Relaxed point defects in CuCd2GaS4 (I-4)

Each is one defect in a periodic cell, named by the atoms that it adds and removes. Nearby atoms may have rearranged, and its site needn't be the most stable one. Unless it was free, the lattice is the bulk crystal's, which may come from another functional.

One S vacancy (Cd12Cu6Ga6S23, charge +2), relaxed in r2SCAN:
47
Lattice="2.8115 -8.4346 -5.4967 2.8115 8.4346 -5.4967 8.4346 -2.8115 5.4967" pbc="T T T"
Ga 8.401 0.015 -8.255
Cd 5.654 -2.784 -8.162
S 9.617 -1.356 -6.874
S 7.228 1.423 -6.897
S 4.016 4.236 -6.861
S 7.293 -4.262 -6.814
S 4.003 -1.405 -6.839
Cd 5.657 0.014 -5.559
Cd 5.574 -5.648 -5.492
Cu 2.817 -2.819 -5.479
Cu 8.465 -2.763 -5.496
Cu 14.001 -2.842 -5.493
Cu 2.863 2.811 -5.503
S 6.976 -1.637 -4.157
S 7.024 4.017 -4.186
S 7.006 -7.222 -4.114
S 4.236 -3.997 -4.13
S 9.838 -3.982 -4.108
S 12.617 -1.615 -4.129
S 4.199 1.547 -4.133
S 9.812 1.637 -4.14
S 4.206 7.232 -4.13
Cd 8.759 -0.33 -3.074
Ga 5.294 3.159 -3.108
Cd 2.798 -5.607 -2.786
Cd 8.432 -5.627 -2.736
Ga 5.623 -2.84 -2.737
Ga 11.28 -2.811 -2.713
Cd 2.714 -0.009 -2.711
Ga 11.248 2.78 -2.748
S 10.07 -7.005 -1.377
S 6.822 -4.204 -1.369
S 4.471 -1.344 -1.431
S 10.031 4.229 -1.448
S 10.092 -1.443 -1.311
S 1.149 1.412 -1.34
Cu 5.621 -5.625 -0.055
Cd 2.823 -2.719 -0.084
Cd 8.462 -8.401 -0.038
Cd 8.449 -2.867 0.006
Cd 8.794 3.075 0.338
Cu 5.339 -0.374 0.352
S 9.832 -4.467 1.383
S 7.106 -1.206 1.361
S 9.899 1.159 1.417
Cd 5.584 -2.753 2.733
Ga 8.427 0.014 2.78

One S vacancy (Cd12Cu6Ga6S23, charge -2), relaxed in r2SCAN:
47
Lattice="2.8115 -8.4346 -5.4967 2.8115 8.4346 -5.4967 8.4346 -2.8115 5.4967" pbc="T T T"
Cu 5.623 -0.013 -10.976
Ga 8.44 0.003 -8.217
Cd 5.79 -2.909 -8.122
S 4.044 -1.425 -6.907
S 7.245 1.411 -6.871
S 3.97 4.289 -6.911
S 7.44 -4.351 -6.845
S 9.629 -1.393 -6.847
Cd 5.7 -5.568 -5.543
Cu 2.829 -2.804 -5.512
Cd 5.62 -0.03 -5.466
Cu 8.414 -2.82 -5.397
Cd 11.154 0.03 -5.389
S 4.057 1.629 -4.404
S 9.983 -4.1 -4.24
S 6.999 4.08 -4.222
S 7.046 -7.233 -4.094
S 4.274 -3.976 -4.12
S 12.666 -1.592 -4.124
S 9.758 1.652 -4.072
S 4.23 7.244 -4.09
S 7.126 -1.474 -4.019
Cd 2.832 0.09 -2.859
Ga 5.79 2.386 -2.877
Cd 8.544 -5.581 -2.791
Ga 11.239 -2.836 -2.786
Ga 5.712 -2.749 -2.789
Cd 2.81 -5.585 -2.734
Cd 8.408 5.556 -2.743
Cd 7.869 0.672 -2.244
S 9.935 -1.353 -1.642
S 6.87 -4.186 -1.421
S 4.46 -1.337 -1.429
S 10.034 -7.079 -1.326
S 1.243 1.399 -1.318
S 10.039 4.207 -1.332
Cu 11.04 0.015 -0.18
Cd 8.344 2.384 -0.193
Cd 8.544 -2.745 -0.118
Cu 5.646 -5.558 -0.024
Cd 2.803 -2.761 -0.048
Cu 5.467 -0.322 0.294
S 9.833 -4.404 1.339
S 7.133 -1.262 1.431
S 9.93 1.179 1.517
Ga 8.376 -5.557 2.711
Ga 8.495 0.006 2.806

One Ga vacancy (Cd12Cu6Ga5S24, charge -3), relaxed in r2SCAN:
47
Lattice="2.8115 -8.4346 -5.4967 2.8115 8.4346 -5.4967 8.4346 -2.8115 5.4967" pbc="T T T"
Ga 8.428 -0.006 -8.247
Cd 5.625 2.813 -8.184
Cd 5.717 -2.877 -8.139
S 7.302 -4.238 -6.885
S 4.007 -1.394 -6.89
S 9.64 -1.393 -6.872
S 7.257 1.381 -6.851
S 3.98 4.233 -6.852
Cd 5.716 -5.537 -5.583
Cu 2.812 -2.804 -5.494
Cu 8.356 -2.806 -5.522
Cd 11.232 -0.001 -5.498
Cu 2.813 8.426 -5.49
Cd 5.519 0.089 -5.412
Cd 5.707 5.537 -5.419
S 9.87 -3.987 -4.177
S 7.012 -7.269 -4.142
S 4.212 -4.02 -4.106
S 7.004 -1.577 -4.128
S 12.645 -1.609 -4.107
S 9.853 1.618 -4.133
S 4.228 1.686 -4.112
S 7.008 3.939 -4.121
S 4.231 7.227 -4.129
Cd 8.453 -5.623 -2.841
Ga 5.616 -2.769 -2.764
Ga 11.226 -2.833 -2.753
Cd 2.886 0.094 -2.845
Cd 8.355 5.507 -2.836
Cd 8.308 0.1 -2.663
Ga 11.232 2.811 -2.735
S 10.046 -7.037 -1.386
S 6.856 -4.197 -1.436
S 4.407 -1.419 -1.375
S 10.015 -1.41 -1.435
S 6.748 1.433 -1.363
S 10.043 4.196 -1.353
S 1.204 1.419 -1.342
Cd 8.371 2.699 -0.078
Cu 5.623 -5.542 0.001
Cd 8.435 -2.794 -0.012
Cu 11.233 -0.074 0.011
Cu 5.696 -0.02 -0.009
S 9.818 -4.422 1.386
S 7.053 -1.234 1.433
S 9.841 1.207 1.393
Ga 8.474 -0.007 2.751

One Ga vacancy (Cd12Cu6Ga5S24, charge -2, atomic moments summing to 0.8 μB), relaxed in r2SCAN:
47
Lattice="2.8115 -8.4346 -5.4967 2.8115 8.4346 -5.4967 8.4346 -2.8115 5.4967" pbc="T T T"
Cd 5.72 -2.872 -8.157
Ga 8.414 -0.014 -8.238
Cd 5.631 2.819 -8.192
S 7.308 -4.222 -6.859
S 4.01 -1.403 -6.894
S 9.642 -1.397 -6.872
S 3.982 4.236 -6.851
S 7.253 1.385 -6.845
Cd 5.712 -5.555 -5.579
Cu 2.811 -2.8 -5.491
Cu 8.359 -2.804 -5.497
Cu 2.818 8.423 -5.487
Cd 5.502 0.101 -5.433
Cd 5.717 5.529 -5.415
S 9.878 -3.982 -4.16
S 7.003 -7.277 -4.129
S 4.217 -4.023 -4.122
S 6.989 -1.573 -4.143
S 12.654 -1.605 -4.112
S 9.849 1.625 -4.139
S 4.214 1.689 -4.096
S 7.001 3.921 -4.097
S 4.233 7.22 -4.135
Cd 8.453 -5.63 -2.832
Ga 5.61 -2.781 -2.771
Ga 11.25 -2.821 -2.753
Cd 2.872 0.078 -2.837
Cd 8.355 5.512 -2.84
Cd 8.325 0.098 -2.698
Ga 11.231 2.816 -2.736
S 10.052 -7.035 -1.389
S 6.853 -4.197 -1.44
S 4.408 -1.422 -1.382
S 10.02 -1.406 -1.43
S 6.745 1.406 -1.354
S 10.042 4.204 -1.357
S 1.203 1.417 -1.348
Cd 8.369 2.723 -0.085
Cd 8.43 -8.435 -0.006
Cu 5.62 -5.524 0.007
Cd 8.437 -2.803 -0.016
Cu 11.227 -0.071 0.026
Cu 5.696 -0.022 0.002
S 9.817 -4.426 1.381
S 7.054 -1.226 1.419
S 9.842 1.212 1.386
Ga 8.472 -0.005 2.754

One interstitial S atom (Cd12Cu6Ga6S25, charge -2), loosely relaxed in r2SCAN:
49
Lattice="2.8115 -8.4346 -5.4967 2.8115 8.4346 -5.4967 8.4346 -2.8115 5.4967" pbc="T T T"
Cd 5.549 -2.89 -8.407
S 9.434 -1.349 -7.107
S 7.203 -4.277 -6.979
S 4.041 4.257 -6.862
S 4.005 -1.581 -6.815
S 7.294 1.366 -6.814
Cu 8.228 -2.786 -5.659
Cd 5.536 -5.611 -5.605
Cd 5.659 -0.138 -5.579
Cu 2.988 2.653 -5.576
Cu 8.544 2.709 -5.443
Cd 11.117 -0.619 -5.132
S 10.274 -3.053 -4.727
S 4.153 7.189 -4.276
S 6.883 -7.193 -4.183
S 4.333 1.498 -4.164
S 4.286 -3.975 -4.103
S 7.047 -1.653 -4.08
S 9.896 1.497 -4.063
S 7.074 3.96 -4.133
S 13.067 -1.719 -3.796
S 10.233 -5.811 -3.405
Ga 5.466 -8.413 -2.919
Ga 11.372 -2.948 -2.778
Ga 5.656 2.761 -2.793
Ga 5.624 -2.786 -2.714
Cd 8.482 -0.083 -2.66
Cd 2.729 0.107 -2.723
Cd 2.955 -5.505 -2.628
Cd 8.106 -6.038 -2.215
S 1.093 1.586 -1.528
S 10.086 4.268 -1.472
S 10.147 -1.541 -1.375
S 4.384 -1.376 -1.398
S 6.819 1.382 -1.414
S 6.789 -4.116 -1.242
S 9.819 -7.444 -0.821
Cd 8.49 2.856 -0.119
Cu 11.132 -5.775 0.038
Cd 2.876 -2.835 0.026
Cu 5.547 0.053 -0.01
Cd 8.46 -2.709 0.106
S 10.006 1.036 1.176
S 9.848 -4.418 1.38
S 6.983 -1.085 1.356
Ga 8.175 0.492 2.647
Ga 8.454 -5.631 2.725
Cd 5.587 -2.717 2.735
Cu 8.486 -2.696 5.367

One interstitial S atom (Cd12Cu6Ga6S25, charge -1, atomic moments summing to 0.7 μB), loosely relaxed in r2SCAN:
49
Lattice="2.8115 -8.4346 -5.4967 2.8115 8.4346 -5.4967 8.4346 -2.8115 5.4967" pbc="T T T"
Cd 5.548 -2.88 -8.352
Ga 8.323 -0.006 -8.339
S 9.514 -1.387 -6.999
S 7.2 -4.258 -6.934
S 4.046 4.234 -6.89
S 4.009 -1.493 -6.85
S 7.26 1.371 -6.842
Cd 5.562 -5.633 -5.564
Cu 8.267 -2.773 -5.591
Cu 2.978 2.655 -5.597
Cd 5.644 -0.1 -5.546
Cu 8.478 2.746 -5.466
Cd 11.085 -0.404 -5.248
S 10.182 -3.45 -4.67
S 4.321 1.532 -4.151
S 4.159 7.202 -4.198
S 6.905 -7.243 -4.15
S 4.287 -3.976 -4.113
S 7.031 -1.639 -4.078
S 9.856 1.552 -4.088
S 7.047 3.994 -4.118
S 12.875 -1.648 -3.978
S 10.249 -5.785 -3.387
Ga 11.329 -2.9 -2.809
Ga 5.642 2.794 -2.772
Cd 2.914 -5.556 -2.715
Ga 5.608 -2.785 -2.709
Cd 8.444 -0.044 -2.688
Cd 2.754 0.097 -2.726
Cd 8.089 -5.961 -2.274
S 1.12 1.548 -1.49
S 10.124 4.225 -1.456
S 10.116 -1.504 -1.42
S 4.381 -1.38 -1.384
S 6.793 1.383 -1.401
S 6.776 -4.105 -1.238
S 9.917 -7.327 -0.893
Cd 8.577 2.703 -0.165
Cu 11.207 -5.691 0.037
Cd 2.834 -2.822 0.013
Cu 5.562 0.023 0.007
Cd 8.469 -2.71 0.085
S 10.025 1.019 1.222
S 9.86 -4.401 1.367
S 6.998 -1.105 1.377
Ga 8.482 -5.634 2.703
Cd 5.637 -2.772 2.749
Ga 8.26 0.375 2.677
Cu 8.485 -2.739 5.394

One interstitial Cd atom (Cd13Cu6Ga6S24, charge +1, atomic moments summing to 0.6 μB), relaxed in r2SCAN:
49
Lattice="2.8115 -8.4346 -5.4967 2.8115 8.4346 -5.4967 8.4346 -2.8115 5.4967" pbc="T T T"
Cd 5.784 -2.798 -8.214
S 9.592 -1.416 -6.912
S 7.26 1.431 -6.91
S 4.026 4.264 -6.906
S 7.234 -4.282 -6.826
S 4.095 -1.231 -6.765
Cu 8.34 -2.758 -5.575
Cu 2.922 2.814 -5.563
Cd 5.591 -5.674 -5.497
Cu 14.037 -2.828 -5.482
Cu 8.407 2.824 -5.504
Cd 11.069 -0.093 -5.371
Cd 5.783 0.127 -5.357
S 7.014 -7.279 -4.154
S 4.261 -3.995 -4.163
S 9.791 -3.85 -4.151
S 4.229 7.249 -4.15
S 7.055 -1.617 -4.092
S 12.677 -1.587 -4.134
S 4.213 1.635 -4.115
S 9.797 1.652 -4.109
S 6.992 4.002 -4.131
Ga 5.61 -8.428 -2.765
Cd 2.835 -5.574 -2.774
Cd 11.223 -5.622 -2.84
Ga 5.618 -2.797 -2.761
Cd 2.833 -0.05 -2.799
Ga 5.609 2.822 -2.758
Cd 8.414 5.61 -2.775
Cd 8.272 -5.63 -2.749
Ga 11.264 -2.643 -2.725
Cd 8.423 0.025 -2.719
S 6.778 -4.185 -1.352
S 4.436 -1.416 -1.388
S 1.224 1.315 -1.365
S 6.766 1.402 -1.38
S 10.078 4.234 -1.412
S 9.984 -7.248 -1.282
S 10.044 -1.349 -1.331
Cd 8.431 2.822 -0.201
Cu 11.256 -5.656 -0.037
Cd 2.824 -2.797 -0.017
Cd 8.446 -2.829 -0.03
Cu 5.621 -0.028 -0.004
S 9.839 -4.451 1.315
S 7.021 -1.241 1.332
S 9.897 1.075 1.374
Ga 8.446 -5.612 2.709
Ga 8.44 -0.195 2.751

One interstitial Ga atom (Cd12Cu6Ga7S24, charge +3), relaxed in r2SCAN:
49
Lattice="2.8115 -8.4346 -5.4967 2.8115 8.4346 -5.4967 8.4346 -2.8115 5.4967" pbc="T T T"
Cd 6.01 -2.804 -8.178
S 9.647 -1.409 -6.916
S 4.11 -1.327 -6.863
S 7.234 1.408 -6.912
S 4.03 4.311 -6.893
S 7.285 -4.371 -6.76
Cu 8.176 -2.611 -5.759
Cu 3.167 2.631 -5.758
Cd 5.545 -5.696 -5.483
Cu 14.038 -2.815 -5.486
Cu 8.366 2.818 -5.523
Cd 11.05 -0.069 -5.336
Cd 5.814 0.121 -5.308
S 6.995 -7.316 -4.19
S 4.234 -3.99 -4.184
S 4.241 7.275 -4.171
S 7.096 -1.649 -4.087
S 12.676 -1.566 -4.148
S 4.194 1.612 -4.097
S 9.787 1.677 -4.132
S 6.982 3.998 -4.141
S 10.021 -4.204 -3.88
Ga 5.614 -8.431 -2.761
Ga 5.586 -2.789 -2.78
Cd 2.782 -0.062 -2.791
Ga 5.643 2.796 -2.766
Cd 8.065 -5.652 -2.733
Cd 2.828 -5.546 -2.75
Ga 11.323 -2.605 -2.691
Cd 8.448 0.038 -2.737
Ga 11.259 -5.622 -2.605
S 9.954 -7.107 -1.396
S 4.425 -1.395 -1.422
S 1.184 1.34 -1.381
S 6.779 1.367 -1.381
S 10.097 4.261 -1.425
S 6.723 -4.147 -1.332
S 10.042 -1.357 -1.328
Cd 8.456 2.813 -0.319
Cu 11.247 -5.631 -0.053
Cd 2.856 -2.774 -0.021
Cd 8.429 -2.837 -0.026
Cu 5.605 -0.045 -0.034
S 9.824 -4.449 1.3
S 7.015 -1.223 1.306
S 9.692 1.405 1.619
Ga 8.436 -5.61 2.697
Cd 5.615 -2.844 2.679
Ga 8.366 -0.209 2.767

One interstitial Ga atom (Cd12Cu6Ga7S24, charge +1), loosely relaxed in r2SCAN:
49
Lattice="2.8115 -8.4346 -5.4967 2.8115 8.4346 -5.4967 8.4346 -2.8115 5.4967" pbc="T T T"
Cd 5.659 -2.773 -8.149
Ga 8.316 0.037 -8.141
S 3.973 4.235 -6.873
S 7.277 -4.245 -6.837
S 3.998 -1.377 -6.838
S 7.179 1.449 -6.817
S 9.552 -1.319 -6.708
Cd 5.622 -5.6 -5.5
Cu 2.82 -2.804 -5.484
Cd 5.597 -0.001 -5.451
Cu 2.81 2.808 -5.492
Cu 8.434 2.813 -5.487
Cd 5.526 5.6 -5.479
Cu 8.457 -2.846 -5.445
S 6.936 3.893 -4.153
S 7.011 -7.23 -4.059
S 4.233 -3.995 -4.118
S 9.881 -4.002 -4.1
S 7.037 -1.617 -4.135
S 12.633 -1.59 -4.105
S 4.166 1.584 -4.108
S 9.861 1.656 -4.137
S 4.161 7.299 -4.084
Cd 2.794 -5.588 -2.755
Ga 5.655 -2.809 -2.783
Cd 2.715 0.028 -2.761
Cd 8.5 -0.022 -2.806
Ga 5.559 2.766 -2.766
Cd 8.459 -5.572 -2.697
Ga 11.264 -2.791 -2.726
Cd 8.175 5.328 -2.422
S 4.451 -1.353 -1.461
S 6.994 1.547 -1.459
S 10.066 -7.009 -1.359
S 6.789 -4.194 -1.359
S 10.061 -1.405 -1.362
S 1.179 1.442 -1.331
S 10.092 4.23 -1.322
Cu 5.974 0.026 -0.291
Cu 11.225 -11.186 0.038
Cd 8.476 -8.391 0.027
Cd 8.464 -2.844 -0.032
Cd 8.534 2.813 0.124
Ga 4.716 -1.281 1.236
S 9.826 -4.443 1.375
S 7.193 -1.132 1.354
S 9.935 1.216 1.436
Ga 8.418 -5.607 2.744
Ga 8.502 0.079 2.79

One interstitial Ga atom (Cd12Cu6Ga7S24, charge +2, atomic moments summing to 0.8 μB), loosely relaxed in r2SCAN:
49
Lattice="2.8115 -8.4346 -5.4967 2.8115 8.4346 -5.4967 8.4346 -2.8115 5.4967" pbc="T T T"
Cu 5.626 0.04 -10.915
S 7 -1.135 -9.55
Cd 5.632 -2.828 -8.187
Cd 5.589 2.851 -8.224
Ga 8.2 0.093 -8.017
S 3.992 -1.415 -6.861
S 7.276 -4.236 -6.837
S 9.591 -1.335 -6.835
S 3.981 4.253 -6.841
S 7.086 1.472 -6.687
Cd 5.582 -5.573 -5.56
Cu 2.813 -2.817 -5.484
Cu 8.461 -2.796 -5.494
Cd 11.257 0.023 -5.461
Cu 2.819 2.816 -5.499
Cd 5.546 5.599 -5.459
Cd 5.52 -0.056 -5.396
Cu 8.419 2.852 -5.445
S 4.219 -4.011 -4.116
S 9.869 -3.979 -4.124
S 7.047 -1.627 -4.127
S 12.64 -1.59 -4.094
S 4.184 1.63 -4.092
S 9.87 1.666 -4.135
S 6.984 3.994 -4.106
S 6.849 -7.152 -3.919
Ga 5.685 -2.874 -2.797
Cd 8.524 -0.015 -2.812
Cd 2.738 0.057 -2.766
Cd 8.521 -5.564 -2.697
Ga 11.266 -2.805 -2.729
Ga 5.589 2.792 -2.744
Cd 8.391 5.451 -2.584
S 4.449 -1.398 -1.452
S 10.056 -7.037 -1.35
S 6.808 -4.233 -1.357
S 10.075 -1.411 -1.358
S 6.974 1.51 -1.436
S 1.16 1.423 -1.343
S 10.112 4.217 -1.307
Cu 6.217 -0.315 -0.499
Cd 8.505 -2.891 -0.064
Cd 8.505 2.839 0.095
Ga 4.591 -0.95 1.182
S 9.856 -4.44 1.394
S 7.108 -1.232 1.396
S 9.872 1.184 1.397
Ga 8.438 -5.607 2.757
Ga 8.478 0.066 2.791

S in place of one Cu atom (Cd12Cu5Ga6S25, charge +1), loosely relaxed in r2SCAN:
48
Lattice="2.8115 -8.4346 -5.4967 2.8115 8.4346 -5.4967 8.4346 -2.8115 5.4967" pbc="T T T"
S 6.992 -1.184 -9.322
Cd 5.431 -3.041 -8.161
S 7.255 -4.221 -6.894
S 3.936 4.275 -6.857
S 3.996 -1.452 -6.827
S 9.699 -1.451 -6.836
S 7.285 1.397 -6.772
Cd 5.623 -5.644 -5.526
Cu 8.437 -2.829 -5.49
Cd 5.63 -0.031 -5.497
S 3.174 -8.026 -4.81
S 9.852 -4.054 -4.167
S 9.863 1.54 -4.192
S 4.22 1.622 -4.213
S 6.943 4.059 -4.181
S 7.01 -7.264 -4.131
S 4.247 -4.023 -4.137
S 7.014 -1.65 -4.138
S 12.684 -1.547 -3.788
Cd 2.823 -0.058 -2.913
Cd 8.419 -5.634 -2.757
Ga 5.623 -2.815 -2.751
Cd 8.406 -0.006 -2.79
Ga 5.589 2.808 -2.814
Ga 11.151 -2.967 -2.675
Ga 5.752 -8.361 -2.591
Cd 2.959 -5.443 -2.516
S 1.321 1.521 -1.632
S 10.036 4.191 -1.497
S 10.072 -7.076 -1.43
S 6.808 -4.214 -1.383
S 4.385 -1.406 -1.411
S 10.04 -1.44 -1.422
S 6.766 1.409 -1.443
Cd 8.418 2.84 -0.178
Cd 2.74 -2.754 -0.063
Cu 5.582 0.007 -0.06
Cu 11.221 -0.03 -0.059
Cd 8.515 -8.467 -0.039
Cu 11.238 -5.706 -0.008
Cd 8.427 -2.821 -0.017
Cu 5.635 -5.569 0.055
S 9.764 1.195 1.214
S 9.805 -4.491 1.295
S 6.992 -1.191 1.275
Ga 8.395 0.009 2.6
Ga 8.374 -5.634 2.675
Cd 5.647 -2.842 2.663

S in place of one Cd atom (Cd11Cu6Ga6S25, charge +2), loosely relaxed in r2SCAN:
48
Lattice="2.8115 -8.4346 -5.4967 2.8115 8.4346 -5.4967 8.4346 -2.8115 5.4967" pbc="T T T"
Cd 5.699 -2.757 -8.179
S 7.268 -4.302 -6.897
S 9.66 -1.414 -6.851
S 7.326 1.464 -6.904
S 4.023 4.239 -6.854
S 3.945 -1.212 -6.621
Cd 5.646 -5.674 -5.465
Cu 8.499 -2.885 -5.483
Cu 2.805 -2.823 -5.471
S 5.178 0.114 -5.513
S 4.105 1.498 -4.336
S 4.244 -4.017 -4.159
S 7.091 -1.773 -4.156
S 7.04 4.015 -4.173
S 7.069 -7.265 -4.114
S 9.933 -4.054 -4.097
S 12.668 -1.606 -4.109
S 9.854 1.6 -4.121
S 4.225 7.278 -4.088
Cd 8.349 -0.029 -2.875
Cd 8.444 -5.625 -2.751
Ga 5.64 -2.833 -2.786
Ga 11.177 -2.671 -2.775
Ga 5.743 2.837 -2.755
Ga 5.665 -8.429 -2.72
Cd 2.836 -5.608 -2.734
Cd 2.735 -0.114 -2.706
Ga 11.221 2.79 -2.732
S 10.1 -7.01 -1.382
S 6.812 -4.232 -1.384
S 4.457 -1.423 -1.403
S 9.96 -1.362 -1.386
S 1.213 1.402 -1.37
S 6.812 1.382 -1.4
S 10.062 4.208 -1.37
Cu 11.185 0.042 -0.051
Cu 11.244 -11.239 -0.004
Cd 8.463 -8.415 -0.01
Cu 5.662 -5.658 -0.041
Cd 2.804 -2.759 0.004
Cd 8.39 -2.819 0.001
Cu 5.632 -0.022 -0.001
Cd 8.483 2.763 -0.034
S 9.78 -4.459 1.357
S 7.058 -1.169 1.381
S 9.898 1.239 1.444
Cd 5.647 -2.799 2.749
Ga 8.466 0.004 2.756

S in place of one Cd atom (Cd11Cu6Ga6S25, charge +1, atomic moments summing to 0.8 μB), relaxed in r2SCAN:
48
Lattice="2.8115 -8.4346 -5.4967 2.8115 8.4346 -5.4967 8.4346 -2.8115 5.4967" pbc="T T T"
Cd 5.673 2.776 -8.191
Cd 5.685 -2.73 -8.146
S 7.263 -4.307 -6.91
S 9.684 -1.436 -6.873
S 7.41 1.455 -6.921
S 4.026 4.22 -6.851
S 3.92 -1.206 -6.629
S 5.087 0.321 -5.688
Cd 5.64 -5.661 -5.459
Cu 8.486 -2.882 -5.497
Cu 2.824 -2.829 -5.459
Cu 2.815 8.423 -5.486
S 7.091 -7.273 -4.153
S 7.047 -1.747 -4.204
S 4.031 1.556 -4.241
S 7.025 3.975 -4.169
S 4.237 -4.034 -4.129
S 9.902 -4.04 -4.095
S 12.67 -1.624 -4.093
S 9.872 1.585 -4.11
S 4.243 7.26 -4.09
Cd 8.34 -0.065 -2.901
Ga 5.669 -2.832 -2.799
Ga 11.183 -2.7 -2.753
Ga 5.669 2.771 -2.798
Ga 5.699 -8.431 -2.739
Cd 8.434 -5.64 -2.746
Cd 2.754 -0.123 -2.671
Ga 11.241 2.777 -2.725
S 10.088 -7.018 -1.358
S 6.845 -4.208 -1.373
S 4.472 -1.447 -1.39
S 9.981 -1.338 -1.384
S 1.206 1.407 -1.358
S 6.822 1.377 -1.429
S 10.067 4.195 -1.368
Cd 8.468 -8.447 0.003
Cu 5.709 -5.644 -0.014
Cd 2.814 -2.788 0
Cd 8.438 -2.802 -0.001
Cu 5.663 -0.032 -0.031
Cu 11.144 0.103 0.004
Cd 8.439 2.786 -0.047
S 9.794 -4.458 1.375
S 7.07 -1.177 1.379
S 9.848 1.294 1.469
Cd 5.656 -2.835 2.721
Ga 8.454 0.004 2.77

S in place of one Ga atom (Cd12Cu6Ga5S25, charge +1), loosely relaxed in r2SCAN:
48
Lattice="2.8115 -8.4346 -5.4967 2.8115 8.4346 -5.4967 8.4346 -2.8115 5.4967" pbc="T T T"
Cu 5.627 -0.013 -10.978
Cd 5.629 -2.81 -8.269
Ga 8.426 -0.035 -8.21
Cd 5.613 2.825 -8.23
S 3.999 -1.422 -6.886
S 9.634 -1.427 -6.858
S 7.251 1.395 -6.882
S 3.982 4.247 -6.886
S 7.289 -4.295 -6.706
Cu 8.424 -2.81 -5.461
Cd 5.603 0.017 -5.535
Cd 11.241 -0.015 -5.48
Cd 5.523 -5.746 -5.373
S 4.089 1.56 -4.292
S 7.163 4.118 -4.308
S 6.998 -1.601 -4.152
S 7.025 -7.291 -4.083
S 4.221 -3.993 -4.129
S 9.86 -4.004 -4.104
S 12.658 -1.618 -4.122
S 9.83 1.624 -4.144
S 4.235 7.223 -4.115
Cd 8.468 -5.659 -2.753
Ga 5.618 -2.799 -2.762
Ga 11.267 -2.797 -2.75
Cd 2.794 -0.003 -2.82
Cd 8.376 0.059 -2.792
S 5.634 2.873 -2.479
S 10.054 -7.058 -1.355
S 6.853 -4.196 -1.439
S 4.439 -1.375 -1.422
S 9.993 -1.404 -1.442
S 1.192 1.386 -1.385
S 10.057 4.23 -1.393
S 6.786 1.43 -1.185
Cu 5.665 -5.561 -0.072
Cd 2.81 -2.786 -0.052
Cu 11.195 -0.063 -0.079
Cu 11.24 -5.628 -0.004
Cd 8.443 -2.824 -0.013
Cu 5.632 -0.051 0.031
Cd 8.531 2.878 0.072
S 9.807 -4.456 1.345
S 7.088 -1.18 1.363
S 9.862 1.179 1.385
Ga 8.416 -5.615 2.731
Cd 5.632 -2.793 2.711
Ga 8.448 0.009 2.77

Cu in place of one S atom (Cd12Cu7Ga6S23, charge +1), loosely relaxed in r2SCAN:
48
Lattice="2.8115 -8.4346 -5.4967 2.8115 8.4346 -5.4967 8.4346 -2.8115 5.4967" pbc="T T T"
Cd 5.614 -2.802 -8.292
Ga 8.41 0.006 -8.225
S 7.266 -4.205 -6.87
S 4.022 -1.384 -6.885
S 9.629 -1.382 -6.875
S 7.248 1.423 -6.869
S 4.034 4.252 -6.872
Cd 5.606 -5.583 -5.528
Cu 2.836 -2.788 -5.504
Cu 8.43 -2.797 -5.481
Cd 5.632 0.016 -5.506
Cu 2.826 2.811 -5.52
S 9.898 -4.047 -4.214
S 7.006 -7.189 -4.096
S 4.264 -3.953 -4.122
S 12.657 -1.594 -4.14
S 7.085 -1.537 -4.087
S 4.256 1.664 -4.122
S 9.859 1.651 -4.124
S 7.053 4.029 -4.136
S 4.236 7.262 -4.147
Cd 2.834 -5.594 -2.771
Ga 5.695 -2.785 -2.764
Ga 11.272 -2.829 -2.808
Cd 2.789 0.07 -2.784
Cd 8.494 -5.575 -2.749
Cd 8.462 0.116 -2.675
Ga 5.685 2.841 -2.743
Cd 8.452 5.616 -2.709
S 10.067 -7.021 -1.363
S 6.837 -4.194 -1.377
S 10.082 -1.409 -1.404
S 4.476 -1.338 -1.412
S 1.176 1.427 -1.364
Cu 6.403 1.069 -1.268
S 10.023 4.156 -1.341
Cd 8.29 2.626 -0.217
Cd 8.5 -2.839 -0.05
Cd 8.429 -8.422 -0.004
Cu 5.636 -5.599 -0.009
Cd 2.827 -2.784 -0.005
Cu 11.215 5.613 -0.014
Cu 5.353 -0.36 0.386
S 9.812 1.2 1.316
S 9.862 -4.419 1.381
S 7.116 -1.237 1.385
Ga 8.453 -5.599 2.749
Ga 8.459 0.045 2.76

Cu in place of one S atom (Cd12Cu7Ga6S23, charge +3), loosely relaxed in r2SCAN:
48
Lattice="2.8115 -8.4346 -5.4967 2.8115 8.4346 -5.4967 8.4346 -2.8115 5.4967" pbc="T T T"
Cd 5.697 -2.779 -8.152
S 9.636 -1.337 -6.853
S 7.285 1.457 -6.908
S 4.044 4.215 -6.871
S 7.344 -4.203 -6.77
S 4.019 -1.428 -6.838
Cd 5.677 0.037 -5.695
Cd 5.651 -5.646 -5.5
Cu 2.868 -2.837 -5.464
Cu 13.996 -2.838 -5.476
Cu 8.469 -2.673 -5.427
S 7.089 4.087 -4.183
S 7.058 -7.235 -4.135
S 4.276 -4.022 -4.137
S 9.841 -3.954 -4.1
S 12.62 -1.614 -4.118
S 6.938 -1.549 -4.077
S 9.809 1.618 -4.113
S 4.265 1.651 -4.126
S 4.216 7.276 -4.108
Cd 8.815 -0.341 -3.015
Ga 5.403 3.24 -3.043
Ga 5.643 -8.404 -2.756
Cd 8.489 -5.651 -2.755
Cd 2.827 -5.623 -2.807
Cu 5.079 0.111 -2.841
Ga 5.683 -2.956 -2.729
Ga 11.303 -2.824 -2.709
Cd 2.459 -0.054 -2.67
Ga 11.239 2.755 -2.734
S 10.093 -6.996 -1.355
S 6.874 -4.276 -1.357
S 4.52 -1.439 -1.398
S 10.063 4.227 -1.437
S 10.118 -1.495 -1.271
S 1.13 1.469 -1.282
Cu 11.186 0.078 -0.076
Cd 8.479 -8.386 -0.024
Cu 5.634 -5.626 -0.01
Cd 8.437 -2.888 0.015
Cd 2.74 -2.742 -0.006
Cu 5.4 -0.372 0.324
Cd 8.796 3.096 0.345
S 9.822 -4.53 1.357
S 7.152 -1.199 1.373
S 9.925 1.189 1.439
Cd 5.634 -2.713 2.777
Ga 8.442 0.051 2.786
